Relaxed point defects in Sc3Ru2Zn (P4/mmm)

Each is one defect in a periodic cell, named by the atoms that it adds and removes. Nearby atoms may have rearranged, and its site needn't be the most stable one. Unless it was free, the lattice is the bulk crystal's, which may come from another functional.

One interstitial He atom (HeRu16Sc24Zn8), relaxed in r2SCAN with the lattice free:
49
Lattice="-6.4812 -6.4818 0.0001 -6.4812 6.4818 -0.0001 0 -6.4823 -9.8682" pbc="T T T"
Sc -6.472 -6.508 -9.855
Sc -9.713 -6.512 -9.848
Sc -3.231 -6.512 -9.848
Sc -9.713 -3.276 -9.848
Sc -6.472 -3.274 -9.81
Sc -3.231 -3.276 -9.848
Sc -6.472 -0.027 -9.841
Ru -8.089 -8.133 -8.234
Ru -4.855 -8.133 -8.234
Ru -11.336 -4.888 -8.212
Ru -8.088 -4.89 -8.214
Ru -4.856 -4.89 -8.214
Ru -1.609 -4.888 -8.212
Ru -8.089 -1.657 -8.212
Ru -4.855 -1.657 -8.212
Sc -6.472 -9.719 -6.84
Sc -9.704 -6.524 -6.776
Sc -3.241 -6.524 -6.776
Sc -6.472 -6.5 -6.737
Sc -9.7 -3.269 -6.734
Sc -6.472 -3.272 -6.7
Sc -3.244 -3.269 -6.734
Sc -6.472 -0.046 -6.734
Zn -11.124 -5.052 -4.914
Zn -8.136 -4.937 -4.914
Zn -4.808 -4.937 -4.914
Zn -8.124 -1.611 -4.914
Zn -4.821 -1.611 -4.914
Zn -11.25 -1.533 -4.914
Zn -1.694 -1.533 -4.914
Zn -8.301 1.43 -4.914
He -6.472 2.96 -4.914
Sc -6.472 -6.499 -3.09
Sc -9.7 -3.269 -3.093
Sc -6.472 -3.271 -3.127
Sc -3.244 -3.269 -3.093
Sc -9.722 -0.041 -3.052
Sc -6.472 -0.045 -3.093
Sc -3.222 -0.041 -3.052
Sc -6.472 3.245 -2.987
Ru -8.088 -4.889 -1.614
Ru -4.856 -4.889 -1.614
Ru -11.336 -1.651 -1.593
Ru -8.089 -1.656 -1.616
Ru -4.855 -1.656 -1.616
Ru -1.608 -1.651 -1.593
Ru -8.09 1.595 -1.616
Ru -4.854 1.595 -1.616
Sc -6.472 -3.273 -0.018

One interstitial N atom (NRu24Sc36Zn12), relaxed in r2SCAN with the lattice free:
73
Lattice="-6.4789 -9.7234 0 0 19.4467 0 12.9578 9.7234 -9.8275" pbc="T T T"
Sc 6.459 9.706 -9.798
Sc 9.739 9.706 -9.798
Sc 6.459 12.984 -9.798
Sc 9.739 12.984 -9.798
Ru 4.857 1.622 -8.195
Ru 4.86 4.877 -8.212
Ru 8.099 4.879 -8.218
Ru 4.859 8.09 -8.212
Ru 8.099 8.097 -8.189
Ru 4.862 11.345 -8.195
Ru 4.859 14.6 -8.212
Ru 8.099 14.593 -8.189
Ru 4.86 17.813 -8.212
Ru 8.099 17.811 -8.218
Ru 8.099 21.068 -8.175
Ru 8.099 11.345 -8.147
Sc 6.44 3.288 -6.783
Sc 3.278 9.678 -6.783
Sc 3.278 13.012 -6.783
Sc 6.44 19.401 -6.783
Sc 3.229 -0.003 -6.714
Sc 3.229 3.246 -6.714
Sc 3.244 6.462 -6.725
Sc 6.474 6.504 -6.725
Sc 6.489 9.72 -6.714
Sc 6.489 12.969 -6.714
Sc 3.244 16.228 -6.725
Sc 6.474 16.186 -6.725
Zn 1.62 11.345 -5.266
Zn 1.62 8.042 -4.954
Zn 4.891 11.345 -4.956
Zn 1.62 14.648 -4.954
Zn 4.828 21.068 -4.956
Zn 1.62 -1.658 -4.886
Zn 1.62 1.622 -4.885
Zn 4.881 4.826 -4.892
Zn 1.62 4.901 -4.886
Zn 4.837 8.14 -4.892
Zn 4.837 14.55 -4.892
Zn 4.881 17.864 -4.892
N 1.62 11.345 -3.351
Sc -0.023 0.003 -3.105
Sc -0.023 3.24 -3.105
Sc 3.263 3.24 -3.105
Sc -0.002 6.502 -3.103
Sc 3.242 6.502 -3.103
Sc 0.073 9.794 -3.121
Sc 3.167 9.794 -3.121
Sc 0.073 12.896 -3.121
Sc 3.167 12.896 -3.121
Sc -0.002 16.188 -3.103
Sc 3.242 16.188 -3.103
Sc 3.263 19.45 -3.105
Ru 1.62 1.622 -1.652
Ru 1.62 4.864 -1.654
Ru 1.62 17.826 -1.654
Ru -1.624 -1.616 -1.641
Ru -1.627 1.622 -1.606
Ru -1.624 4.859 -1.641
Ru -1.615 8.108 -1.641
Ru 1.62 8.112 -1.608
Ru -1.612 11.345 -1.606
Ru -1.615 14.582 -1.641
Ru 1.62 14.578 -1.608
Ru 1.62 11.345 -1.307
Sc -3.238 -3.244 -0.014
Sc 0.01 0.001 -0.022
Sc 0.01 3.242 -0.022
Sc -3.238 6.487 -0.014
Sc -0.001 6.48 -0.014
Sc -3.249 9.724 -0.022
Sc -3.249 12.966 -0.022
Sc -0.001 16.21 -0.014

One interstitial F atom (FRu24Sc36Zn12), relaxed in r2SCAN with the lattice free:
73
Lattice="6.4886 0 -9.7602 -12.9773 -9.775 9.7602 0 0 -19.5205" pbc="T T T"
Sc 0.025 -3.245 -22.609
Sc 3.288 -0.001 -22.63
Ru 1.646 -1.618 -21.158
Ru -1.609 -4.886 -21.122
Sc -3.227 -6.527 -19.532
Sc 0.02 -3.251 -19.54
Sc 0.023 -0.001 -19.522
Sc 3.265 -0.001 -19.519
Ru -4.845 -8.134 -17.894
Ru -1.609 -4.891 -17.925
Ru -1.599 -1.62 -17.9
Ru 1.644 -1.643 -17.894
Sc -3.205 -6.48 -16.469
Sc -0.018 -3.306 -16.498
Sc -3.229 -3.242 -16.431
Sc 0.056 -0.001 -16.415
Sc 3.232 -0.001 -16.403
Zn -8.002 -8.117 -14.643
Zn -4.963 -7.679 -14.643
Zn -4.866 -4.865 -14.643
Zn -1.585 -4.89 -14.643
Zn 1.525 -2.098 -14.643
Zn -1.513 -1.66 -14.643
F 1.834 -0.001 -14.643
Sc -3.229 -3.242 -12.856
Sc 0.056 -0.001 -12.872
Sc 3.232 -0.001 -12.884
Sc -6.506 -6.471 -12.789
Sc -3.205 -6.48 -12.818
Sc -0.018 -3.306 -12.789
Ru -8.087 -8.157 -11.387
Ru -4.845 -8.134 -11.393
Ru -4.845 -4.873 -11.372
Ru -1.609 -4.891 -11.362
Ru -1.599 -1.62 -11.387
Ru 1.644 -1.643 -11.393
Sc -3.227 -6.527 -9.755
Sc -3.227 -3.25 -9.772
Sc 0.023 -0.001 -9.765
Sc 3.265 -0.001 -9.768
Sc -6.468 -6.526 -9.747
Sc 0.02 -3.251 -9.747
Ru -4.845 -4.904 -8.154
Ru -1.609 -4.886 -8.165
Ru -8.1 -8.155 -8.132
Ru -4.843 -8.159 -8.129
Ru -1.611 -1.622 -8.132
Ru 1.646 -1.618 -8.129
Sc -6.464 -6.532 -6.678
Sc -3.229 -6.535 -6.67
Sc -3.205 -3.297 -6.709
Sc 0.025 -3.245 -6.678
Sc 0 -0.001 -6.665
Sc 3.288 -0.001 -6.657
Zn -8.056 -8.111 -4.883
Zn -4.892 -8.138 -4.883
Zn -4.866 -4.912 -4.883
Zn -1.585 -4.887 -4.883
Zn -1.567 -1.666 -4.883
Zn 1.597 -1.639 -4.883
Sc -6.464 -6.532 -3.089
Sc -3.229 -6.535 -3.096
Sc -3.205 -3.297 -3.058
Sc 0 -0.001 -3.101
Ru -8.1 -8.155 -1.634
Ru -4.843 -8.159 -1.637
Ru -4.845 -4.904 -1.612
Ru -1.611 -1.622 -1.634
Sc -6.468 -6.526 -0.02
Sc -3.227 -3.25 0.006
Ru -8.087 -8.157 1.62
Ru -4.845 -4.873 1.606
Sc -6.506 -6.471 3.023

One interstitial H atom (HRu24Sc36Zn12), relaxed in r2SCAN with the lattice free:
73
Lattice="-6.5111 -9.7478 0 0 19.4956 0 13.0222 9.7478 -9.7085" pbc="T T T"
Sc 6.521 9.711 -9.696
Sc 6.521 13.003 -9.696
Ru 4.897 1.609 -8.091
Ru 4.894 4.86 -8.094
Ru 8.149 4.86 -8.094
Ru 4.894 8.107 -8.098
Ru 8.149 8.107 -8.098
Ru 4.889 11.357 -8.103
Ru 8.153 11.357 -8.103
Ru 4.894 14.607 -8.098
Ru 8.149 14.607 -8.098
Ru 4.894 17.855 -8.094
Ru 8.149 17.855 -8.094
Ru 8.146 21.105 -8.091
Sc 3.265 -0.014 -6.633
Sc 3.265 3.233 -6.633
Sc 6.521 3.231 -6.628
Sc 3.266 6.483 -6.635
Sc 6.521 6.478 -6.639
Sc 3.266 9.734 -6.633
Sc 6.521 9.732 -6.635
Sc 3.266 12.98 -6.633
Sc 6.521 12.983 -6.635
Sc 3.266 16.231 -6.635
Sc 6.521 16.237 -6.639
Sc 6.521 19.483 -6.628
Zn 1.624 -1.648 -4.872
Zn 1.619 1.609 -4.871
Zn 1.624 4.867 -4.872
Zn 4.901 4.863 -4.866
Zn 1.631 8.104 -4.866
Zn 4.908 8.1 -4.872
Zn 4.913 11.357 -4.871
Zn 1.631 14.611 -4.866
Zn 4.908 14.615 -4.872
Zn 4.901 17.851 -4.866
Zn 1.633 11.357 -4.847
Zn 4.899 21.105 -4.847
Sc 0.01 -0.014 -3.086
Sc 0.01 3.233 -3.086
Sc 3.242 3.247 -3.103
Sc 0.01 6.48 -3.089
Sc 3.266 6.483 -3.091
Sc 0.01 9.703 -3.1
Sc 3.29 9.719 -3.103
Sc 0.01 13.011 -3.1
Sc 3.29 12.995 -3.103
Sc 0.01 16.235 -3.089
Sc 3.266 16.231 -3.091
Sc 3.242 19.467 -3.103
Ru -1.613 -1.646 -1.625
Ru -1.615 1.609 -1.628
Ru 1.636 1.609 -1.628
Ru -1.613 4.865 -1.625
Ru 1.634 4.865 -1.625
Ru -1.622 8.113 -1.628
Ru 1.643 8.113 -1.628
Ru -1.724 11.357 -1.631
H 0.01 11.357 -1.615
Ru 1.745 11.357 -1.631
Ru -1.622 14.602 -1.628
Ru 1.643 14.602 -1.628
Ru 1.634 17.85 -1.625
Sc -6.501 -6.518 -0.007
Sc -3.245 -3.264 -0.009
Sc -3.229 -0.021 -0.003
Sc -3.229 3.24 -0.003
Sc -3.245 6.483 -0.009
Sc 0.01 6.481 -0.009
Sc -6.501 9.737 -0.007
Sc -3.262 9.727 -0.003
Sc -3.262 12.988 -0.003
Sc 0.01 16.234 -0.009

One interstitial B atom (BRu24Sc36Zn12), relaxed in r2SCAN with the lattice free:
73
Lattice="6.5144 0 -9.7601 -13.0287 -9.7777 9.7601 0 0 -19.5201" pbc="T T T"
Sc 3.307 -0.05 -22.666
Sc 0.007 -3.267 -22.612
Ru 1.629 -1.629 -21.17
Ru -1.62 -4.873 -21.149
B -4.886 -8.143 -19.523
Sc -3.179 -6.436 -19.523
Sc 0.006 -3.267 -19.523
Sc 3.335 -0.072 -19.523
Ru -1.62 -4.873 -17.897
Ru -1.637 -1.636 -17.897
Ru 1.629 -1.629 -17.876
Ru -4.886 -8.143 -17.643
Sc -3.208 -6.458 -16.38
Sc 0.007 -3.267 -16.435
Sc -3.264 -3.241 -16.435
Sc -0.049 -0.05 -16.38
Sc 3.307 -0.05 -16.38
Zn -4.886 -8.143 -14.655
Zn -8.143 -8.143 -14.643
Zn -4.886 -4.847 -14.644
Zn -1.628 -4.838 -14.643
Zn -1.628 -1.671 -14.643
Zn 1.629 -1.661 -14.644
Sc -6.507 -6.512 -12.857
Sc -3.264 -6.512 -12.857
Sc -3.264 -3.267 -12.851
Sc 0.007 -3.241 -12.851
Ru -8.14 -8.143 -11.416
Ru -4.886 -8.143 -11.395
Ru -4.886 -4.886 -11.383
Ru -1.637 -4.873 -11.389
Ru -1.62 -1.636 -11.389
Ru 1.629 -1.622 -11.383
Sc -6.501 -9.761 -9.763
Sc -6.501 -6.525 -9.763
Sc -3.271 -6.525 -9.763
Sc -3.263 -3.267 -9.763
Sc 0.006 -3.241 -9.763
Ru -8.14 -8.143 -8.11
Ru -4.886 -8.143 -8.132
Ru -4.886 -4.886 -8.144
Ru -1.637 -4.873 -8.137
Ru -1.62 -1.636 -8.137
Ru 1.629 -1.622 -8.144
Sc -6.507 -6.512 -6.67
Sc -3.264 -6.512 -6.67
Sc -3.264 -3.267 -6.675
Sc 0.007 -3.241 -6.675
Zn -8.143 -8.143 -4.883
Zn -4.886 -8.143 -4.872
Zn -4.886 -4.847 -4.882
Zn -1.628 -4.838 -4.883
Zn -1.628 -1.671 -4.883
Zn 1.629 -1.661 -4.882
Sc -13.022 -9.774 -3.097
Sc -9.778 -9.774 -3.097
Sc -6.564 -6.458 -3.146
Sc -3.208 -6.458 -3.146
Sc -3.264 -3.241 -3.091
Sc -0.049 -0.05 -3.146
Ru -4.886 -8.143 -1.883
Ru -8.146 -8.143 -1.656
Ru -4.886 -4.879 -1.65
Ru -1.637 -1.636 -1.629
Sc -9.785 -9.761 -0.003
Sc -6.592 -6.436 -0.003
Sc -3.263 -3.241 -0.003
Sc -0.078 -0.072 -0.003
Ru -8.146 -8.143 1.65
Ru -4.886 -4.879 1.644
Sc -13.022 -9.774 3.09
Sc -9.778 -9.774 3.09
Sc -6.564 -6.458 3.14

One interstitial C atom (CRu24Sc36Zn12), relaxed in r2SCAN with the lattice free:
73
Lattice="6.5104 0 -9.7654 -13.0207 -9.7661 9.7654 0 0 -19.5308" pbc="T T T"
Sc 3.307 -0.071 -22.678
Sc 0.005 -3.286 -22.619
Ru -1.622 -4.89 -21.155
Ru 1.628 -1.643 -21.182
C -4.883 -8.154 -19.53
Sc -3.195 -6.466 -19.53
Sc 0.004 -3.278 -19.53
Sc 3.315 -0.075 -19.53
Ru -1.622 -4.89 -17.905
Ru -1.633 -1.651 -17.905
Ru 1.628 -1.643 -17.878
Ru -4.883 -8.154 -17.709
Sc -3.203 -6.47 -16.382
Sc -3.26 -3.255 -16.441
Sc 0.005 -3.286 -16.441
Sc -0.052 -0.071 -16.382
Sc 3.307 -0.071 -16.382
Zn -4.883 -8.154 -14.708
Zn -4.883 -4.862 -14.651
Zn 1.628 -1.679 -14.651
Zn -8.138 -8.154 -14.647
Zn -1.627 -4.851 -14.647
Zn -1.627 -1.69 -14.647
Sc -6.499 -6.528 -12.86
Sc -3.266 -6.528 -12.86
Sc -3.26 -3.286 -12.854
Sc 0.005 -3.255 -12.854
Sc 0.011 -0.013 -12.86
Sc 3.244 -0.013 -12.86
Ru -8.138 -8.154 -11.421
Ru -4.883 -8.154 -11.386
Ru -4.883 -4.899 -11.382
Ru -1.633 -4.89 -11.39
Ru -1.622 -1.651 -11.39
Ru 1.628 -1.642 -11.382
Sc -6.503 -6.533 -9.765
Sc -3.262 -6.533 -9.765
Sc -3.259 -3.278 -9.765
Sc 0.004 -3.264 -9.765
Sc 0.007 -0.008 -9.765
Sc 3.248 -0.008 -9.765
Ru -8.138 -8.154 -8.108
Ru -4.883 -8.154 -8.143
Ru -4.883 -4.899 -8.147
Ru -1.633 -4.89 -8.14
Ru -1.622 -1.651 -8.14
Ru 1.628 -1.642 -8.147
Sc -6.499 -6.528 -6.67
Sc -3.266 -6.528 -6.67
Sc -3.26 -3.286 -6.675
Sc 0.005 -3.255 -6.675
Sc 0.011 -0.013 -6.67
Sc 3.244 -0.013 -6.67
Zn -8.138 -8.154 -4.882
Zn -4.883 -4.862 -4.878
Zn -1.627 -4.851 -4.882
Zn -1.627 -1.69 -4.882
Zn 1.628 -1.679 -4.878
Zn -4.883 -8.154 -4.821
Sc -6.562 -6.47 -3.147
Sc -3.203 -6.47 -3.147
Sc -3.26 -3.255 -3.088
Sc -0.052 -0.071 -3.147
Ru -4.883 -8.154 -1.82
Ru -8.138 -8.154 -1.656
Ru -4.883 -4.899 -1.651
Ru -1.633 -1.651 -1.624
Sc -6.57 -6.466 0.001
Sc -3.259 -3.264 0.001
Sc -0.06 -0.075 0.001
Ru -8.138 -8.154 1.657
Ru -4.883 -4.899 1.653
Sc -6.562 -6.47 3.149
